Relaxed crystal structures

CsAlTe2 (C2/c), relaxed in r2SCAN:
{"group": "C2/c", "cell": {"a": 8.321, "b": 13.469, "c": 6.569, "beta": 113.71}, "sites": [["Cs", "4e", 0, 0.3637, 0.25], ["Al", "4e", 0, 0.9971, 0.25], ["Te", "8f", 0.1883, 0.1089, 0.1013]]}

AcAlN2 (P21/c), relaxed in r2SCAN:
{"group": "P2_1/c", "cell": {"a": 5.901, "b": 7.635, "c": 5.957, "beta": 110.93}, "sites": [["Ac", "4e", 0.3319, 0.5804, 0.1818], ["Al", "4e", 0.1021, 0.142, 0.0871], ["N", "4e", 0.2379, 0.5836, 0.5632], ["N", "4e", 0.1898, 0.1853, 0.4154]]}

LaAlN2 (P3121), relaxed in r2SCAN:
{"group": "P3_121", "cell": {"a": 5.612, "c": 6.432}, "sites": [["Al", "3a", 0.4236, 0, "1/3"], ["La", "3b", 0.3475, 0, "5/6"], ["N", "6c", 0.1255, 0.6994, 0.455]]}

CsCuAl2S4 (Ima2), relaxed in r2SCAN:
{"group": "Ima2", "cell": {"a": 14.935, "b": 5.747, "c": 10.553}, "sites": [["Cs", "4b", 0.25, 0.7391, 0.125], ["Cu", "4a", 0, 0, 0.0166], ["Al", "4a", 0, 0, 0.2794], ["Al", "4a", 0, 0, 0.7537], ["S", "8c", 0.0858, 0.2347, 0.154], ["S", "8c", 0.0859, 0.7656, 0.8777]]}

CsCuAl2Se4 (Ima2), relaxed in r2SCAN:
{"group": "Ima2", "cell": {"a": 15.575, "b": 6.011, "c": 10.834}, "sites": [["Cs", "4b", 0.25, 0.7427, 0.125], ["Cu", "4a", 0, 0, 0.0133], ["Al", "4a", 0, 0, 0.2713], ["Al", "4a", 0, 0, 0.752], ["Se", "8c", 0.0901, 0.2388, 0.1465], ["Se", "8c", 0.0893, 0.7616, 0.8764]]}

CsCuAl2Se4 (Ima2), relaxed in HSEsol:
{"group": "Ima2", "cell": {"a": 15.31, "b": 5.963, "c": 10.835}, "sites": [["Cs", "4b", 0.25, 0.739, 0.125], ["Cu", "4a", 0, 0, 0.0115], ["Al", "4a", 0, 0, 0.272], ["Al", "4a", 0, 0, 0.7498], ["Se", "8c", 0.0909, 0.2369, 0.146], ["Se", "8c", 0.0907, 0.7632, 0.8748]]}

CsAlSe2 (C2/c), relaxed in r2SCAN:
{"group": "C2/c", "cell": {"a": 11.113, "b": 11.112, "c": 16.905, "beta": 99.47}, "sites": [["Cs", "8f", 0.0373, 0.1875, 0.3968], ["Cs", "8f", 0.2134, 0.438, 0.1022], ["Al", "8f", 0.1033, 0.1897, 0.6716], ["Al", "8f", 0.1423, 0.4352, 0.8287], ["Se", "4e", 0, 0.4347, 0.25], ["Se", "4e", 0, 0.9406, 0.25], ["Se", "8f", 0.0413, 0.3123, 0.9168], ["Se", "8f", 0.2096, 0.0628, 0.5878], ["Se", "8f", 0.2469, 0.1877, 0.2496]]}
